Relaxed structures from a DFT study of these cases:
- the Al-Al pair (Al on Rh's site) in Rh (Fm-3m); 108-site supercell
- Al on Rh's site in Rh (Fm-3m); 108-site supercell

They can include metastable forms, forms that only their symmetry keeps from distorting, and reference structures, such as a clean host or a free molecule. Many lattices were held, and may come from another functional. Learned potentials proposed many of the starting structures, and made any amorphous part.

A supercell with Al in place of Rh (1 Al and 107 Rh atoms), relaxed in r2SCAN:
108
Lattice="0 -11.4155 0 -11.4155 0 0 0 0 -11.4155" pbc="T T T"
Rh 0 -11.408 -11.408
Rh -9.521 -9.513 -11.408
Rh -1.895 -9.513 -11.408
Rh 0 -7.618 -11.408
Rh -9.521 -11.408 -9.513
Rh -1.895 -11.408 -9.513
Rh -7.617 -9.513 -9.513
Rh -3.799 -9.513 -9.513
Al 0 -9.513 -9.513
Rh -9.521 -7.618 -9.513
Rh -5.708 -7.611 -9.513
Rh -1.895 -7.618 -9.513
Rh -7.601 -5.699 -9.513
Rh -3.814 -5.699 -9.513
Rh 0 -5.714 -9.513
Rh -9.514 -3.805 -9.513
Rh -5.708 -3.805 -9.513
Rh -1.901 -3.805 -9.513
Rh -7.601 -1.912 -9.513
Rh -3.814 -1.912 -9.513
Rh 0 -1.896 -9.513
Rh -5.708 0.001 -9.513
Rh 0 -11.408 -7.618
Rh -9.521 -9.513 -7.618
Rh -5.708 -9.513 -7.611
Rh -1.895 -9.513 -7.618
Rh -7.613 -7.61 -7.61
Rh -3.803 -7.61 -7.61
Rh 0 -7.618 -7.618
Rh -9.513 -5.71 -7.61
Rh -5.708 -5.708 -7.608
Rh -1.903 -5.71 -7.61
Rh -7.61 -3.805 -7.608
Rh -3.805 -3.805 -7.608
Rh 0 -3.805 -7.611
Rh -9.513 -1.9 -7.61
Rh -5.708 -1.903 -7.608
Rh -1.903 -1.9 -7.61
Rh -7.613 0 -7.61
Rh -3.803 0 -7.61
Rh -7.601 -9.513 -5.699
Rh -3.814 -9.513 -5.699
Rh 0 -9.513 -5.714
Rh -9.513 -7.61 -5.71
Rh -5.708 -7.608 -5.708
Rh -1.903 -7.61 -5.71
Rh -7.612 -5.71 -5.71
Rh -3.803 -5.71 -5.71
Rh 0 -5.699 -5.699
Rh -9.51 -3.805 -5.708
Rh -5.708 -3.805 -5.707
Rh -1.905 -3.805 -5.708
Rh -7.612 -1.901 -5.71
Rh -3.803 -1.901 -5.71
Rh 0 -1.912 -5.699
Rh -9.513 0 -5.71
Rh -5.708 -0.003 -5.708
Rh -1.903 0 -5.71
Rh -9.514 -9.513 -3.805
Rh -5.708 -9.513 -3.805
Rh -1.901 -9.513 -3.805
Rh -7.61 -7.608 -3.805
Rh -3.805 -7.608 -3.805
Rh 0 -7.611 -3.805
Rh -9.51 -5.708 -3.805
Rh -5.708 -5.707 -3.805
Rh -1.905 -5.708 -3.805
Rh -7.609 -3.805 -3.805
Rh -3.806 -3.805 -3.805
Rh 0 -3.805 -3.805
Rh -9.51 -1.903 -3.805
Rh -5.708 -1.904 -3.805
Rh -1.905 -1.903 -3.805
Rh -7.61 -0.003 -3.805
Rh -3.805 -0.003 -3.805
Rh 0 0.001 -3.805
Rh -7.601 -9.513 -1.912
Rh -3.814 -9.513 -1.912
Rh 0 -9.513 -1.896
Rh -9.513 -7.61 -1.9
Rh -5.708 -7.608 -1.903
Rh -1.903 -7.61 -1.9
Rh -7.612 -5.71 -1.901
Rh -3.803 -5.71 -1.901
Rh 0 -5.699 -1.912
Rh -9.51 -3.805 -1.903
Rh -5.708 -3.805 -1.904
Rh -1.905 -3.805 -1.903
Rh -7.612 -1.901 -1.901
Rh -3.803 -1.901 -1.901
Rh 0 -1.912 -1.912
Rh -9.513 0 -1.9
Rh -5.708 -0.003 -1.903
Rh -1.903 0 -1.9
Rh -5.708 -9.513 0.001
Rh -7.613 -7.61 0
Rh -3.803 -7.61 0
Rh -9.513 -5.71 0
Rh -5.708 -5.708 -0.003
Rh -1.903 -5.71 0
Rh -7.61 -3.805 -0.003
Rh -3.805 -3.805 -0.003
Rh 0 -3.805 0.001
Rh -9.513 -1.9 0
Rh -5.708 -1.903 -0.003
Rh -1.903 -1.9 0
Rh -7.613 0 0
Rh -3.803 0 0

A supercell with Al in place of Rh and Al in place of Rh (2 Al and 106 Rh atoms), relaxed in r2SCAN:
108
Lattice="0 -11.4155 0 -11.4155 0 0 0 0 -11.4155" pbc="T T T"
Rh -0.019 -11.397 -11.381
Rh -9.513 -9.51 -11.413
Rh -1.884 -9.531 -11.381
Rh -11.412 -7.61 -11.413
Rh -3.801 -7.615 -11.413
Rh -9.517 -1.898 -11.413
Rh -1.906 -1.903 -11.413
Rh -3.805 -0.003 -11.413
Rh -9.521 -11.412 -9.513
Rh -5.704 -11.412 -9.513
Al -11.371 -9.469 -9.513
Rh -7.614 -9.517 -9.513
Rh -3.797 -9.517 -9.513
Rh -9.508 -7.605 -9.513
Rh -5.717 -7.603 -9.513
Rh -1.899 -7.619 -9.513
Rh -7.598 -5.696 -9.513
Rh -3.812 -5.698 -9.513
Rh -0.004 -5.712 -9.513
Rh -9.506 -3.814 -9.513
Rh -5.72 -3.817 -9.513
Rh -1.899 -3.801 -9.513
Rh -7.601 -1.91 -9.513
Rh -3.81 -1.908 -9.513
Rh -0.004 -1.894 -9.513
Al -1.947 -0.044 -9.513
Rh -0.019 -11.397 -7.645
Rh -9.513 -9.51 -7.612
Rh -5.708 -9.511 -7.608
Rh -1.884 -9.531 -7.645
Rh -11.412 -7.61 -7.612
Rh -7.613 -7.609 -7.608
Rh -3.801 -7.615 -7.613
Rh -9.512 -5.71 -7.608
Rh -5.709 -5.707 -7.605
Rh -1.904 -5.708 -7.608
Rh -11.414 -3.805 -7.608
Rh -7.61 -3.806 -7.605
Rh -3.806 -3.803 -7.608
Rh -9.517 -1.898 -7.613
Rh -5.705 -1.903 -7.608
Rh -1.906 -1.903 -7.612
Rh -7.61 -0.002 -7.608
Rh -3.805 -0.003 -7.612
Rh -1.899 -11.412 -5.723
Rh -7.602 -9.509 -5.697
Rh -3.81 -9.512 -5.706
Rh -0.003 -9.516 -5.723
Rh -9.515 -7.612 -5.707
Rh -5.706 -7.609 -5.71
Rh -1.903 -7.605 -5.706
Rh -11.412 -5.699 -5.697
Rh -7.612 -5.71 -5.708
Rh -3.807 -5.71 -5.71
Rh -9.512 -3.803 -5.71
Rh -5.706 -3.803 -5.708
Rh -1.906 -3.814 -5.697
Rh -7.613 -1.904 -5.71
Rh -3.803 -1.901 -5.707
Rh 0.001 -1.908 -5.706
Rh -9.508 -0.001 -5.706
Rh -5.716 -0.004 -5.697
Rh -0.001 -11.414 -3.805
Rh -9.516 -9.513 -3.805
Rh -5.705 -9.51 -3.805
Rh -1.901 -9.514 -3.805
Rh -7.609 -7.606 -3.805
Rh -3.808 -7.607 -3.805
Rh 0 -7.613 -3.805
Rh -9.509 -5.706 -3.805
Rh -5.709 -5.707 -3.805
Rh -1.905 -5.71 -3.805
Rh -11.413 -3.802 -3.805
Rh -7.609 -3.806 -3.805
Rh -3.809 -3.807 -3.805
Rh -9.51 -1.906 -3.805
Rh -5.709 -1.907 -3.805
Rh -1.903 -1.9 -3.805
Rh -7.613 -0.003 -3.805
Rh -3.803 0 -3.805
Rh -1.899 -11.412 -1.888
Rh -7.602 -9.509 -1.914
Rh -3.81 -9.512 -1.904
Rh -0.003 -9.516 -1.888
Rh -9.515 -7.612 -1.903
Rh -5.706 -7.609 -1.9
Rh -1.903 -7.605 -1.904
Rh -11.412 -5.699 -1.914
Rh -7.612 -5.71 -1.902
Rh -3.807 -5.71 -1.9
Rh -9.512 -3.803 -1.9
Rh -5.706 -3.803 -1.902
Rh -1.906 -3.814 -1.914
Rh -7.613 -1.904 -1.9
Rh -3.803 -1.901 -1.903
Rh 0.001 -1.908 -1.904
Rh -9.508 -0.001 -1.904
Rh -5.716 -0.004 -1.914
Rh -5.708 -9.511 -0.002
Rh -7.613 -7.609 -0.003
Rh -9.512 -5.71 -0.003
Rh -5.709 -5.707 -0.005
Rh -1.904 -5.708 -0.002
Rh -11.414 -3.805 -0.002
Rh -7.61 -3.806 -0.005
Rh -3.806 -3.803 -0.003
Rh -5.705 -1.903 -0.003
Rh -7.61 -0.002 -0.002

A supercell with Al in place of Rh and Al in place of Rh (2 Al and 106 Rh atoms), relaxed in r2SCAN:
108
Lattice="0 -11.4155 0 -11.4155 0 0 0 0 -11.4155" pbc="T T T"
Rh -9.523 -9.517 -11.406
Rh -1.893 -9.517 -11.406
Rh 0 -7.616 -11.409
Rh 0 -3.8 -11.409
Rh -9.523 -1.898 -11.406
Rh -1.893 -1.898 -11.406
Rh 0 0 -11.411
Rh -7.608 -9.504 -9.513
Rh -3.807 -9.504 -9.513
Al 0 -9.514 -9.513
Rh -9.519 -7.616 -9.513
Rh -5.708 -7.613 -9.513
Rh -1.896 -7.616 -9.513
Rh -7.593 -5.708 -9.513
Rh -3.822 -5.708 -9.513
Rh 0 -5.708 -9.513
Rh -9.519 -3.8 -9.513
Rh -5.708 -3.803 -9.513
Rh -1.896 -3.8 -9.513
Rh -7.608 -1.912 -9.513
Rh -3.807 -1.912 -9.513
Al 0 -1.902 -9.513
Rh -9.517 0 -9.513
Rh -5.708 0 -9.513
Rh -1.899 0 -9.513
Rh -9.523 -9.517 -7.62
Rh -5.708 -9.512 -7.609
Rh -1.893 -9.517 -7.62
Rh -7.612 -7.61 -7.607
Rh -3.803 -7.61 -7.607
Rh 0 -7.616 -7.617
Rh -9.513 -5.708 -7.61
Rh -5.708 -5.708 -7.605
Rh -1.903 -5.708 -7.61
Rh -7.612 -3.806 -7.607
Rh -3.803 -3.806 -7.607
Rh 0 -3.8 -7.617
Rh -9.523 -1.898 -7.62
Rh -5.708 -1.904 -7.609
Rh -1.893 -1.898 -7.62
Rh -7.614 0 -7.609
Rh -3.801 0 -7.609
Rh 0 0 -7.614
Rh -7.604 -9.514 -5.702
Rh -3.811 -9.514 -5.702
Rh 0 -9.504 -5.706
Rh -9.51 -7.61 -5.71
Rh -5.708 -7.608 -5.706
Rh -1.905 -7.61 -5.71
Rh -7.614 -5.708 -5.711
Rh -3.802 -5.708 -5.711
Rh 0 -5.708 -5.691
Rh -9.51 -3.806 -5.71
Rh -5.708 -3.808 -5.706
Rh -1.905 -3.806 -5.71
Rh -7.604 -1.902 -5.702
Rh -3.811 -1.902 -5.702
Rh 0 -1.912 -5.706
Rh -9.512 0 -5.712
Rh -5.708 0 -5.707
Rh -1.904 0 -5.712
Rh -9.511 -9.512 -3.805
Rh -5.708 -9.512 -3.805
Rh -1.904 -9.512 -3.805
Rh -7.609 -7.608 -3.805
Rh -3.807 -7.608 -3.805
Rh 0 -7.613 -3.805
Rh -9.508 -5.708 -3.805
Rh -5.708 -5.708 -3.805
Rh -1.908 -5.708 -3.805
Rh -7.609 -3.808 -3.805
Rh -3.807 -3.808 -3.805
Rh 0 -3.803 -3.805
Rh -9.511 -1.904 -3.805
Rh -5.708 -1.903 -3.805
Rh -1.904 -1.904 -3.805
Rh -7.61 0 -3.805
Rh -3.805 0 -3.805
Rh 0 0 -3.805
Rh -7.604 -9.514 -1.909
Rh -3.811 -9.514 -1.909
Rh 0 -9.504 -1.904
Rh -9.51 -7.61 -1.901
Rh -5.708 -7.608 -1.904
Rh -1.905 -7.61 -1.901
Rh -7.614 -5.708 -1.899
Rh -3.802 -5.708 -1.899
Rh 0 -5.708 -1.92
Rh -9.51 -3.806 -1.901
Rh -5.708 -3.808 -1.904
Rh -1.905 -3.806 -1.901
Rh -7.604 -1.902 -1.909
Rh -3.811 -1.902 -1.909
Rh 0 -1.912 -1.904
Rh -9.512 0 -1.899
Rh -5.708 0 -1.903
Rh -1.904 0 -1.899
Rh -5.708 -9.512 -0.002
Rh -7.612 -7.61 -0.003
Rh -3.803 -7.61 -0.003
Rh -9.513 -5.708 0
Rh -5.708 -5.708 -0.005
Rh -1.903 -5.708 0
Rh -7.612 -3.806 -0.003
Rh -3.803 -3.806 -0.003
Rh -5.708 -1.904 -0.002
Rh -7.614 0 -0.001
Rh -3.801 0 -0.001

A supercell with Al in place of Rh and Al in place of Rh (2 Al and 106 Rh atoms), relaxed in r2SCAN:
108
Lattice="0 -11.4155 0 -11.4155 0 0 0 0 -11.4155" pbc="T T T"
Rh -5.709 -9.513 -11.414
Rh -1.892 -9.514 -11.407
Rh -3.803 -7.609 -11.412
Rh 0.001 -7.621 -11.407
Rh -1.903 -5.71 -11.412
Rh 0 -3.804 -11.414
Rh -9.525 -11.404 -9.523
Rh -1.903 -11.408 -9.506
Rh -7.616 -9.513 -9.515
Rh -3.799 -9.511 -9.512
Al 0 -9.513 -9.513
Rh -9.52 -7.61 -9.506
Rh -5.709 -7.613 -9.515
Rh -1.896 -7.617 -9.513
Rh -7.599 -5.698 -9.513
Rh -3.814 -5.699 -9.511
Rh -0.002 -5.714 -9.512
Rh -9.513 -3.814 -9.505
Rh -5.711 -3.802 -9.515
Rh -1.9 -3.804 -9.515
Rh -7.604 -1.909 -9.517
Rh -3.815 -1.914 -9.513
Rh 0 -1.897 -9.515
Rh -5.699 0.001 -9.505
Rh -0.001 -11.409 -7.615
Rh -9.519 -9.512 -7.615
Rh -5.707 -9.511 -7.611
Rh -1.895 -9.509 -7.619
Rh -7.609 -7.609 -7.61
Rh -3.804 -7.609 -7.61
Rh -0.004 -7.618 -7.619
Rh -9.512 -5.71 -7.611
Rh -5.707 -5.707 -7.607
Rh -1.904 -5.709 -7.61
Rh -7.607 -3.805 -7.608
Rh -3.806 -3.806 -7.607
Rh -0.002 -3.806 -7.611
Rh -9.514 -1.899 -7.611
Rh -5.708 -1.906 -7.608
Rh -1.904 -1.904 -7.61
Rh -7.614 0.001 -7.611
Rh -3.803 0 -7.611
Rh -7.601 -9.514 -5.696
Rh -3.814 -9.51 -5.699
Rh 0 -9.513 -5.711
Rh -9.514 -7.601 -5.719
Rh -5.709 -7.609 -5.706
Rh -1.9 -7.613 -5.708
Rh -7.609 -5.709 -5.709
Rh -3.803 -5.71 -5.711
Rh -0.003 -5.699 -5.699
Rh -9.51 -3.814 -5.716
Rh -5.71 -3.803 -5.705
Rh -1.903 -3.803 -5.706
Rh -7.613 -1.9 -5.708
Rh -3.803 -1.903 -5.709
Rh 0.001 -1.912 -5.696
Rh -9.513 0 -5.705
Rh -5.699 -0.003 -5.716
Rh -1.912 0.001 -5.719
Rh -9.512 -9.519 -3.801
Rh -5.71 -9.512 -3.805
Rh -1.899 -9.514 -3.805
Rh -7.609 -7.609 -3.805
Rh -3.805 -7.607 -3.808
Rh 0.001 -7.614 -3.805
Rh -9.511 -5.707 -3.804
Rh -5.707 -5.707 -3.808
Rh -1.906 -5.708 -3.808
Rh -7.609 -3.804 -3.806
Rh -3.806 -3.806 -3.808
Rh 0 -3.803 -3.805
Rh -9.509 -1.895 -3.797
Rh -5.709 -1.904 -3.806
Rh -1.904 -1.904 -3.805
Rh -11.409 -0.001 -3.801
Rh -7.618 -0.004 -3.797
Rh -3.806 -0.002 -3.804
Rh -11.404 -9.525 -1.893
Rh -7.61 -9.52 -1.909
Rh -3.814 -9.513 -1.911
Rh -9.513 -7.616 -1.9
Rh -5.698 -7.599 -1.903
Rh -1.909 -7.604 -1.899
Rh -7.613 -5.709 -1.901
Rh -3.802 -5.711 -1.9
Rh 0.001 -5.699 -1.911
Rh -9.511 -3.799 -1.903
Rh -5.699 -3.814 -1.905
Rh -1.914 -3.815 -1.903
Rh -11.408 -1.903 -1.909
Rh -7.617 -1.896 -1.902
Rh -3.804 -1.9 -1.901
Al -9.513 0 -1.903
Rh -5.714 -0.002 -1.903
Rh -1.897 0 -1.9
Rh -9.512 -9.512 0
Rh -7.61 -7.61 0
Rh -9.513 -5.709 -0.001
Rh -5.707 -5.707 0
Rh -7.609 -3.803 -0.003
Rh -3.805 -3.805 0
Rh -9.514 -1.892 -0.008
Rh -5.71 -1.903 -0.003
Rh -1.903 -1.903 0
Rh -7.621 0.001 -0.008
Rh -3.804 0 -0.001
Rh -0.001 -0.001 0
